Relaxed structures from a DFT study of Al on Si's site in SiC (F-43m)

They can include metastable forms and reference structures, such as a clean host or a free molecule. Learned potentials proposed many of the starting structures, and made any amorphous part.

The perfect supercell (128 C and 128 Si atoms), relaxed in HSE06:
256
Lattice="-8.6976 8.6976 8.6976 8.6976 -8.6976 8.6976 8.6976 8.6976 -8.6976" pbc="T T T"
C 7.61 7.61 -7.61
Si 8.697 6.523 -6.523
Si 6.523 8.698 -6.523
C 7.61 5.436 -5.436
C 5.435 7.61 -5.436
Si 4.348 4.349 -4.349
Si 8.697 4.349 -4.349
Si 6.523 6.523 -4.349
Si 4.348 8.698 -4.349
C 3.261 3.262 -3.261
C 7.61 3.262 -3.261
C 11.959 3.262 -3.261
C 5.435 5.436 -3.261
C 9.784 5.436 -3.261
C 3.261 7.61 -3.261
C 7.61 7.61 -3.261
C 5.435 9.785 -3.261
C 3.261 11.959 -3.261
Si 4.348 2.174 -2.174
Si 8.697 2.174 -2.174
Si 13.046 2.174 -2.174
Si 2.174 4.349 -2.174
Si 6.523 4.349 -2.174
Si 10.872 4.349 -2.174
Si 4.348 6.523 -2.174
Si 8.697 6.523 -2.174
Si 2.174 8.698 -2.174
Si 6.523 8.698 -2.174
Si 4.348 10.872 -2.174
Si 2.174 13.046 -2.174
C 3.261 1.087 -1.087
C 7.61 1.087 -1.087
C 11.959 1.087 -1.087
C 1.087 3.262 -1.087
C 5.435 3.262 -1.087
C 9.784 3.262 -1.087
C 3.261 5.436 -1.087
C 7.61 5.436 -1.087
C 1.087 7.61 -1.087
C 5.435 7.61 -1.087
C 3.261 9.785 -1.087
C 1.087 11.959 -1.087
Si -0.001 0 0
Si 4.348 0 0
Si 8.697 0 0
Si 13.046 0 0
Si 2.174 2.174 0
Si 6.523 2.174 0
Si 10.872 2.174 0
Si -0.001 4.349 0
Si 4.348 4.349 0
Si 8.697 4.349 0
Si 2.174 6.523 0
Si 6.523 6.523 0
Si -0.001 8.698 0
Si 4.348 8.698 0
Si 2.174 10.872 0
Si -0.001 13.046 0
C 3.261 -1.087 1.087
C 7.61 -1.087 1.087
C 11.959 -1.087 1.087
C 1.087 1.087 1.087
C 5.435 1.087 1.087
C 9.784 1.087 1.087
C 14.133 1.087 1.087
C -1.088 3.262 1.087
C 3.261 3.262 1.087
C 7.61 3.262 1.087
C 11.959 3.262 1.087
C 1.087 5.436 1.087
C 5.435 5.436 1.087
C 9.784 5.436 1.087
C -1.088 7.61 1.087
C 3.261 7.61 1.087
C 7.61 7.61 1.087
C 1.087 9.785 1.087
C 5.435 9.785 1.087
C -1.088 11.959 1.087
C 3.261 11.959 1.087
C 1.087 14.134 1.087
Si 4.348 -2.174 2.175
Si 8.697 -2.174 2.175
Si 13.046 -2.174 2.175
Si 2.174 0 2.175
Si 6.523 0 2.175
Si 10.871 0 2.175
Si -0.001 2.174 2.175
Si 4.348 2.174 2.175
Si 8.697 2.174 2.175
Si 13.046 2.174 2.175
Si -2.175 4.349 2.175
Si 2.174 4.349 2.175
Si 6.523 4.349 2.175
Si 10.871 4.349 2.175
Si -0.001 6.523 2.175
Si 4.348 6.523 2.175
Si 8.697 6.523 2.175
Si -2.175 8.698 2.175
Si 2.174 8.698 2.175
Si 6.523 8.698 2.175
Si -0.001 10.872 2.175
Si 4.348 10.872 2.175
Si -2.175 13.046 2.175
Si 2.174 13.046 2.175
C 3.261 -3.262 3.262
C 7.61 -3.262 3.262
C 11.959 -3.262 3.262
C 1.087 -1.087 3.262
C 5.435 -1.087 3.262
C 9.784 -1.087 3.262
C -1.088 1.087 3.262
C 3.261 1.087 3.262
C 7.61 1.087 3.262
C 11.959 1.087 3.262
C -3.262 3.262 3.262
C 1.087 3.262 3.262
C 5.435 3.262 3.262
C 9.784 3.262 3.262
C -1.088 5.436 3.262
C 3.261 5.436 3.262
C 7.61 5.436 3.262
C -3.262 7.61 3.262
C 1.087 7.61 3.262
C 5.435 7.61 3.262
C -1.088 9.785 3.262
C 3.261 9.785 3.262
C -3.262 11.959 3.262
C 1.087 11.959 3.262
Si 4.348 -4.349 4.349
Si 8.697 -4.349 4.349
Si 2.174 -2.174 4.349
Si 6.523 -2.174 4.349
Si 10.871 -2.174 4.349
Si -0.001 0 4.349
Si 4.348 0 4.349
Si 8.697 0 4.349
Si -2.175 2.174 4.349
Si 2.174 2.174 4.349
Si 6.523 2.174 4.349
Si 10.871 2.174 4.349
Si -4.349 4.349 4.349
Si -0.001 4.349 4.349
Si 4.348 4.349 4.349
Si 8.697 4.349 4.349
Si -2.175 6.523 4.349
Si 2.174 6.523 4.349
Si 6.523 6.523 4.349
Si -4.349 8.698 4.349
Si -0.001 8.698 4.349
Si 4.348 8.698 4.349
Si -2.175 10.872 4.349
Si 2.174 10.872 4.349
C 7.61 -5.436 5.436
C 5.435 -3.262 5.436
C 9.784 -3.262 5.436
C 3.261 -1.087 5.436
C 7.61 -1.087 5.436
C 1.087 1.087 5.436
C 5.435 1.087 5.436
C 9.784 1.087 5.436
C -1.088 3.262 5.436
C 3.261 3.262 5.436
C 7.61 3.262 5.436
C -3.262 5.436 5.436
C 1.087 5.436 5.436
C 5.435 5.436 5.436
C 9.784 5.436 5.436
C -5.437 7.61 5.436
C -1.088 7.61 5.436
C 3.261 7.61 5.436
C 7.61 7.61 5.436
C -3.262 9.785 5.436
C 1.087 9.785 5.436
C 5.435 9.785 5.436
Si 8.697 -6.523 6.523
Si 6.523 -4.349 6.523
Si 4.348 -2.174 6.523
Si 8.697 -2.174 6.523
Si 2.174 0 6.523
Si 6.523 0 6.523
Si -0.001 2.174 6.523
Si 4.348 2.174 6.523
Si 8.697 2.174 6.523
Si -2.175 4.349 6.523
Si 2.174 4.349 6.523
Si 6.523 4.349 6.523
Si -4.349 6.523 6.523
Si -0.001 6.523 6.523
Si 4.348 6.523 6.523
Si 8.697 6.523 6.524
Si -6.524 8.698 6.523
Si -2.175 8.698 6.523
Si 2.174 8.698 6.523
Si 6.523 8.698 6.524
C 7.61 -7.61 7.611
C 5.435 -5.436 7.611
C 3.261 -3.262 7.611
C 7.61 -3.262 7.611
C 1.087 -1.087 7.611
C 5.435 -1.087 7.611
C -1.088 1.087 7.611
C 3.261 1.087 7.611
C 7.61 1.087 7.611
C -3.262 3.262 7.611
C 1.087 3.262 7.611
C 5.435 3.262 7.611
C -5.437 5.436 7.611
C -1.088 5.436 7.611
C 3.261 5.436 7.611
C 7.61 5.436 7.611
C -7.611 7.61 7.611
C -3.262 7.61 7.611
C 1.087 7.61 7.611
C 5.435 7.61 7.611
Si 6.523 -6.523 8.698
Si 4.348 -4.349 8.698
Si 2.174 -2.174 8.698
Si 6.523 -2.174 8.698
Si -0.001 0 8.698
Si 4.348 0 8.698
Si -2.175 2.174 8.698
Si 2.174 2.174 8.698
Si 6.523 2.174 8.698
Si -4.349 4.349 8.698
Si -0.001 4.349 8.698
Si 4.348 4.349 8.698
Si -6.524 6.523 8.698
Si -2.175 6.523 8.698
Si 2.174 6.523 8.698
Si 6.523 6.523 8.698
C 5.435 -3.262 9.785
C 3.261 -1.087 9.785
C 1.087 1.087 9.785
C 5.435 1.087 9.785
C -1.088 3.262 9.785
C 3.261 3.262 9.785
C -3.262 5.436 9.785
C 1.087 5.436 9.785
C 5.435 5.436 9.785
Si 4.348 -2.174 10.872
Si 2.174 0 10.872
Si -0.001 2.174 10.872
Si 4.348 2.174 10.872
Si -2.175 4.349 10.872
Si 2.174 4.349 10.872
C 3.261 -3.262 11.96
C 1.087 -1.087 11.96
C -1.088 1.087 11.96
C 3.261 1.087 11.959
C -3.262 3.262 11.959
C 1.087 3.262 11.96
Si 2.174 -2.174 13.047
Si -0.001 0 13.047
Si -2.175 2.174 13.047
Si 2.174 2.174 13.047
C 1.087 1.087 14.134

A periodic cell (1 Al, 128 C and 127 Si atoms, net moment 1 μB), relaxed in HSE06:
256
Lattice="-8.6976 8.6976 8.6976 8.6976 -8.6976 8.6976 8.6976 8.6976 -8.6976" pbc="T T T"
C 7.61 7.61 -7.61
Si 8.695 6.522 -6.52
Si 6.524 8.697 -6.523
C 7.608 5.434 -5.434
C 11.958 5.421 -5.421
C 5.436 7.611 -5.437
C 9.77 7.61 -5.421
Si 8.697 4.348 -4.349
Si 13.045 4.342 -4.343
Si 6.522 6.524 -4.348
Si 10.869 6.52 -4.348
Si 4.349 8.697 -4.348
Si 8.691 8.697 -4.343
C 7.61 3.261 -3.262
C 11.959 3.256 -3.257
C 5.435 5.438 -3.263
C 9.783 5.434 -3.259
C 3.261 7.61 -3.262
C 7.605 7.611 -3.257
C 5.435 9.785 -3.261
C 3.261 11.96 -3.261
Si 13.047 2.172 -2.172
Si 10.873 4.348 -2.175
Si 6.523 4.351 -2.179
Si 4.348 6.522 -2.174
Si 8.696 6.524 -2.175
Si 2.176 8.695 -2.172
Si 6.521 8.698 -2.172
Si 4.349 10.872 -2.174
Si 2.177 13.049 -2.172
C 11.959 1.086 -1.086
C 3.218 1.152 -1.131
C 5.435 3.266 -1.092
C 9.786 3.261 -1.088
C 3.26 5.436 -1.088
C 7.61 5.437 -1.088
C 1.087 7.61 -1.087
C 5.434 7.61 -1.086
C 3.261 9.785 -1.087
C 1.087 11.96 -1.087
Si 0.002 0.001 0.002
Si 13.046 0 0
Si 2.164 2.181 -0.012
Si 6.532 2.184 -0.02
Si 10.872 2.174 0
Si 4.347 4.348 -0.001
Si 8.703 4.355 -0.008
Si 2.174 6.522 0
Si 6.523 6.524 0
Si 0 8.697 0.001
Si 4.348 8.697 0
Si 2.175 10.872 0.001
Si 2.173 15.219 0.013
C 11.959 -1.087 1.086
C 1.087 1.088 1.088
C 9.785 1.086 1.087
C 14.134 1.086 1.087
C -1.089 3.262 1.088
C 3.256 3.266 1.087
C 7.621 3.272 1.091
C 11.959 3.261 1.087
C 1.085 5.438 1.087
C 5.435 5.436 1.087
C 9.786 5.438 1.088
C -1.088 7.611 1.087
C 3.262 7.61 1.086
C 7.61 7.61 1.087
C 1.087 9.785 1.087
C 5.435 9.785 1.087
C 3.261 11.959 1.088
C 1.078 14.125 1.091
C 3.218 -1.131 1.153
C 5.519 1.17 1.17
Si 13.047 -2.173 2.172
Si 2.164 -0.013 2.181
Si 6.532 -0.021 2.184
Si 10.872 -0.001 2.175
Si 0 2.173 2.173
Si 4.328 2.184 2.184
Si 8.701 2.172 2.173
Si 13.046 2.173 2.173
Si -2.175 4.348 2.174
Si 10.874 4.35 2.174
Si 2.169 4.351 2.174
Si 6.521 4.352 2.173
Si 0 6.524 2.174
Si 4.348 6.524 2.175
Si 8.698 6.525 2.174
Si -2.175 8.697 2.175
Si 2.176 8.698 2.172
Si 6.522 8.698 2.173
Si -0.001 10.871 2.175
Si 4.349 10.873 2.175
Si -2.175 13.046 2.175
Si 2.173 13.044 2.178
C 7.61 -3.263 3.262
C 11.959 -3.257 3.257
C 5.435 -1.092 3.266
C 9.786 -1.089 3.262
C -1.089 1.087 3.262
C 3.256 1.086 3.266
C 7.621 1.091 3.272
C 11.959 1.087 3.262
C 1.086 3.261 3.262
C 5.44 3.272 3.272
C 9.786 3.263 3.263
C 14.133 3.259 3.259
C -1.086 5.434 3.259
C 3.26 5.437 3.262
C 7.611 5.437 3.263
C -3.262 7.61 3.262
C 1.091 7.611 3.257
C 5.435 7.61 3.262
C -1.087 9.785 3.261
C 3.262 9.784 3.261
C 7.608 9.784 3.259
C -3.262 11.96 3.261
C 1.086 11.956 3.263
Si 8.697 -4.349 4.348
Si 13.045 -4.344 4.343
Si 10.873 -2.176 4.348
Si 4.347 -0.001 4.349
Si -2.175 2.173 4.348
Si -0.001 4.348 4.348
Si 8.698 4.349 4.35
Si 13.047 4.346 4.346
Si -2.171 6.522 4.347
Si 2.173 6.524 4.348
Si 0.005 8.697 4.343
Si 4.348 8.698 4.349
Si 8.695 8.698 4.346
Si -2.176 10.871 4.349
Si 2.175 10.871 4.349
Si 6.523 -2.179 4.351
Si 8.703 -0.008 4.355
Si 2.169 2.174 4.351
Si 6.521 2.172 4.352
Si 10.874 2.173 4.35
Si 4.341 4.355 4.355
Si 6.522 6.525 4.35
Si -4.348 8.699 4.351
C 7.608 -5.435 5.435
C 11.958 -5.422 5.422
C 5.435 -3.264 5.438
C 9.783 -3.259 5.434
C 3.26 -1.088 5.436
C 7.61 -1.089 5.437
C 1.085 1.086 5.438
C 5.435 1.086 5.437
C 9.786 1.087 5.438
C -1.086 3.259 5.435
C 3.26 3.261 5.437
C 7.611 3.263 5.438
C -3.259 5.427 5.428
C 1.089 5.434 5.434
C 5.436 5.438 5.438
C 9.786 5.438 5.438
C -5.433 7.613 5.441
C -1.073 7.61 5.422
C 3.261 7.61 5.436
C 7.611 7.61 5.437
C -3.261 9.786 5.436
C 1.089 9.784 5.434
C 5.436 9.784 5.437
Si 8.695 -6.52 6.523
Si 6.522 -4.349 6.524
Si 10.869 -4.348 6.521
Si 4.348 -2.175 6.523
Si 8.696 -2.176 6.525
Si 2.174 0 6.523
Si 6.523 -0.001 6.524
Si 0 2.173 6.524
Si 4.348 2.174 6.524
Si 8.698 2.173 6.525
Si -2.171 4.347 6.523
Si 2.173 4.348 6.525
Si 6.522 4.35 6.525
Si -4.337 6.522 6.522
Si 0 6.52 6.521
Si 4.346 6.525 6.525
Si 8.7 6.526 6.526
Si -2.168 8.685 6.513
Si 2.173 8.697 6.523
Si 6.524 8.698 6.524
Si -4.362 10.878 6.513
Si 0.002 10.871 6.519
C 7.61 -7.61 7.611
C 5.436 -5.437 7.611
C 9.77 -5.422 7.61
C 3.261 -3.262 7.611
C 7.605 -3.257 7.611
C 1.087 -1.087 7.611
C 5.434 -1.087 7.61
C -1.088 1.087 7.611
C 3.262 1.086 7.61
C 7.61 1.087 7.61
C -3.262 3.261 7.61
C 1.091 3.256 7.611
C 5.435 3.261 7.61
C -5.433 5.44 7.614
C -1.073 5.421 7.61
C 3.261 5.436 7.611
C 7.611 5.436 7.611
C -7.606 7.613 7.614
C -3.197 7.567 7.567
C 1.087 7.609 7.61
C 5.436 7.61 7.611
C -1.083 9.784 7.606
Si 6.524 -6.524 8.698
Si 4.349 -4.349 8.698
Si 8.691 -4.344 8.697
Si 2.176 -2.173 8.696
Si 6.521 -2.173 8.698
Si 0 0 8.698
Si 4.348 0 8.698
Si -2.175 2.175 8.698
Si 2.176 2.172 8.698
Si 6.522 2.173 8.698
Si 0.005 4.342 8.697
Si 4.348 4.349 8.699
Si 8.695 4.346 8.699
Si -4.348 4.35 8.699
Si -2.168 6.512 8.685
Si 2.173 6.523 8.698
Si 6.524 6.524 8.699
Al -4.377 8.669 8.67
Si -0.001 8.696 8.697
C 5.435 -3.262 9.785
C 3.261 -1.087 9.786
C 1.087 1.086 9.785
C 5.435 1.086 9.785
C -1.087 3.26 9.785
C 3.262 3.261 9.785
C 7.608 3.259 9.785
C -3.261 5.435 9.786
C 1.089 5.434 9.784
C 5.436 5.436 9.784
C -1.083 7.605 9.784
Si 4.349 -2.174 10.873
Si 2.175 0.001 10.873
Si -0.001 2.174 10.872
Si 4.349 2.174 10.873
Si -2.176 4.349 10.871
Si 2.175 4.349 10.871
Si -4.362 6.512 10.879
Si 0.002 6.518 10.872
C 3.261 -3.261 11.96
C 1.087 -1.087 11.96
C 3.261 1.087 11.96
C -3.262 3.26 11.96
C 1.086 3.263 11.957
Si 2.177 -2.172 13.049
Si -2.175 2.174 13.046
Si 2.173 2.177 13.045
C 1.078 1.09 14.125
Si 2.173 0.012 15.22

A periodic cell (1 Al, 128 C and 127 Si atoms, charge -1), relaxed in HSE06:
256
Lattice="-8.6976 8.6976 8.6976 8.6976 -8.6976 8.6976 8.6976 8.6976 -8.6976" pbc="T T T"
C 7.61 7.61 -7.61
Si 8.698 6.521 -6.521
Si 6.525 8.697 -6.524
C 7.607 5.434 -5.434
C 11.958 5.423 -5.423
C 5.436 7.611 -5.436
C 9.771 7.61 -5.423
Si 8.695 4.346 -4.347
Si 13.044 4.345 -4.345
Si 6.522 6.522 -4.347
Si 10.869 6.521 -4.349
Si 4.348 8.697 -4.349
Si 8.694 8.695 -4.345
C 7.609 3.26 -3.26
C 11.959 3.257 -3.257
C 5.435 5.436 -3.262
C 9.782 5.434 -3.259
C 3.262 7.61 -3.261
C 7.606 7.611 -3.257
C 5.435 9.785 -3.261
C 3.261 11.959 -3.262
Si 4.332 2.174 -2.174
Si 8.693 2.171 -2.171
Si 13.046 2.172 -2.172
Si 6.519 4.344 -2.171
Si 10.871 4.347 -2.173
Si 4.348 6.521 -2.174
Si 8.695 6.522 -2.173
Si 2.176 8.698 -2.172
Si 6.521 8.697 -2.172
Si 4.349 10.874 -2.174
Si 2.177 13.051 -2.171
C 3.209 1.139 -1.14
C 7.609 1.087 -1.087
C 11.959 1.086 -1.086
C 5.436 3.26 -1.087
C 9.785 3.261 -1.087
C 3.261 5.435 -1.087
C 7.61 5.436 -1.087
C 1.087 7.61 -1.087
C 5.435 7.61 -1.086
C 3.262 9.785 -1.086
C 1.087 11.959 -1.087
Si 0.006 0 0
Al 4.349 0 0
Si 8.691 0 0
Si 13.046 0 0
Si 2.174 2.174 -0.016
Si 6.523 2.174 0.016
Si 10.869 2.174 0.001
Si 4.349 4.342 0
Si 8.701 4.352 0.002
Si 2.175 6.521 0
Si 6.522 6.521 0.001
Si 0 8.697 0
Si 4.348 8.697 0
Si 2.175 10.874 0.001
C 3.209 -1.14 1.14
C 7.609 -1.087 1.087
C 11.959 -1.086 1.086
C 1.088 1.087 1.087
C 5.488 1.139 1.14
C 9.784 1.087 1.088
C 14.134 1.086 1.086
C -1.088 3.261 1.087
C 3.261 3.26 1.087
C 7.623 3.274 1.088
C 11.959 3.261 1.087
C 1.087 5.436 1.087
C 5.436 5.435 1.088
C 9.789 5.44 1.087
C -1.088 7.611 1.088
C 3.262 7.61 1.086
C 7.61 7.61 1.087
C 1.087 9.785 1.087
C 5.435 9.785 1.086
C 3.261 11.959 1.088
C 1.074 14.12 1.088
Si 4.332 -2.174 2.174
Si 8.693 -2.171 2.171
Si 13.046 -2.173 2.173
Si 2.174 -0.016 2.174
Si 6.523 0.016 2.174
Si 10.869 0 2.174
Si 0.004 2.171 2.171
Si 4.365 2.174 2.174
Si 8.697 2.176 2.177
Si 13.046 2.172 2.173
Si -2.174 4.347 2.174
Si 2.177 4.344 2.171
Si 6.525 4.348 2.177
Si 10.873 4.35 2.175
Si 0.001 6.522 2.174
Si 4.349 6.521 2.174
Si 8.699 6.524 2.175
Si -2.175 8.697 2.177
Si 2.176 8.697 2.173
Si 6.521 8.698 2.173
Si -0.002 10.871 2.175
Si 4.348 10.874 2.174
Si -2.176 13.044 2.175
Si 2.172 13.047 2.177
C 7.609 -3.261 3.261
C 11.959 -3.257 3.257
C 5.436 -1.087 3.261
C 9.785 -1.087 3.262
C -1.088 1.087 3.262
C 3.261 1.087 3.261
C 7.623 1.087 3.275
C 11.959 1.087 3.262
C 1.088 3.26 3.261
C 5.436 3.275 3.275
C 9.787 3.263 3.264
C 14.133 3.257 3.257
C -1.086 5.434 3.259
C 3.261 5.436 3.262
C 7.612 5.439 3.264
C -3.262 7.61 3.262
C 1.091 7.611 3.257
C 5.435 7.61 3.262
C -1.088 9.784 3.261
C 3.262 9.785 3.262
C 7.606 9.784 3.257
C -3.262 11.959 3.261
C 1.085 11.956 3.264
Si 8.695 -4.347 4.347
Si 13.044 -4.346 4.345
Si 6.52 -2.171 4.344
Si 10.871 -2.174 4.347
Si 4.348 0 4.342
Si -2.174 2.173 4.347
Si 2.177 2.171 4.344
Si 6.525 2.176 4.348
Si 0.002 4.346 4.347
Si 13.048 4.345 4.345
Si -2.172 6.521 4.35
Si 2.175 6.522 4.347
Si 0.003 8.695 4.345
Si 4.348 8.697 4.349
Si 8.694 8.699 4.345
Si 8.701 0.002 4.353
Si 10.873 2.175 4.351
Si 4.35 4.352 4.353
Si 8.699 4.351 4.351
Si 6.524 6.524 4.351
Si -4.349 8.697 4.356
Si -2.178 10.868 4.354
Si 2.173 10.871 4.351
C 7.607 -5.434 5.434
C 11.958 -5.423 5.423
C 5.435 -3.262 5.437
C 9.783 -3.259 5.434
C 3.261 -1.088 5.436
C 7.61 -1.087 5.437
C 1.087 1.087 5.437
C 5.436 1.087 5.436
C 9.789 1.087 5.441
C -1.086 3.259 5.434
C 3.261 3.261 5.437
C 7.612 3.263 5.439
C -3.262 5.423 5.423
C 1.09 5.434 5.434
C 5.435 5.44 5.441
C 9.786 5.437 5.437
C -5.436 7.61 5.437
C -1.074 7.61 5.423
C 3.261 7.611 5.436
C 7.61 7.61 5.436
C -3.262 9.784 5.437
C 1.087 9.784 5.436
C 5.436 9.784 5.436
Si 8.698 -6.521 6.521
Si 6.522 -4.347 6.523
Si 10.869 -4.35 6.521
Si 4.348 -2.174 6.521
Si 8.696 -2.174 6.523
Si 2.175 -0.001 6.521
Si 6.522 0 6.521
Si 0.001 2.173 6.523
Si 4.349 2.174 6.521
Si 8.699 2.175 6.524
Si -2.172 4.349 6.521
Si 2.175 4.347 6.523
Si 6.524 4.35 6.524
Si -4.333 6.523 6.524
Si -0.001 6.521 6.521
Si 4.349 6.525 6.525
Si 8.702 6.526 6.527
Si -6.523 8.713 6.524
Si -2.175 8.681 6.524
Si 2.172 8.697 6.524
Si 6.525 8.698 6.524
C 7.61 -7.61 7.61
C 5.436 -5.437 7.611
C 9.771 -5.423 7.61
C 3.262 -3.262 7.61
C 7.606 -3.257 7.611
C 1.087 -1.087 7.61
C 5.435 -1.086 7.61
C -1.088 1.087 7.611
C 3.262 1.086 7.61
C 7.61 1.087 7.61
C -3.262 3.262 7.61
C 1.091 3.257 7.611
C 5.435 3.261 7.611
C -5.436 5.437 7.611
C -1.074 5.423 7.61
C 3.261 5.436 7.611
C 7.61 5.436 7.611
C -7.61 7.61 7.611
C -3.209 7.558 7.558
C 1.086 7.61 7.61
C 5.436 7.611 7.612
Si 6.525 -6.524 8.697
Si 4.348 -4.349 8.698
Si 8.694 -4.346 8.696
Si 2.176 -2.173 8.698
Si 6.521 -2.173 8.698
Si 0 0 8.698
Si 4.348 0 8.698
Si -2.175 2.176 8.697
Si 2.176 2.172 8.698
Si 6.521 2.172 8.698
Si 0.003 4.345 8.696
Si 4.348 4.349 8.698
Si 8.694 4.345 8.7
Si -4.349 4.355 8.698
Si -6.523 6.523 8.714
Si -2.175 6.523 8.682
Si 2.172 6.524 8.697
Si 6.525 6.524 8.698
C 5.435 -3.262 9.785
C 3.262 -1.086 9.785
C 1.087 1.087 9.785
C 5.434 1.086 9.785
C -1.088 3.261 9.785
C 3.262 3.261 9.785
C 7.606 3.257 9.785
C -3.262 5.437 9.785
C 1.087 5.436 9.785
C 5.436 5.436 9.785
Si 4.349 -2.174 10.875
Si 2.175 0 10.874
Si -0.002 2.175 10.871
Si 4.348 2.174 10.874
Si -2.178 4.353 10.869
Si 2.173 4.35 10.871
C 3.261 -3.262 11.959
C 1.087 -1.087 11.959
C 3.261 1.087 11.96
C -3.262 3.261 11.959
C 1.085 3.263 11.957
Si -2.176 2.175 13.045
Si 2.172 2.176 13.047
Si 2.177 -2.171 13.051
C 1.074 1.087 14.121
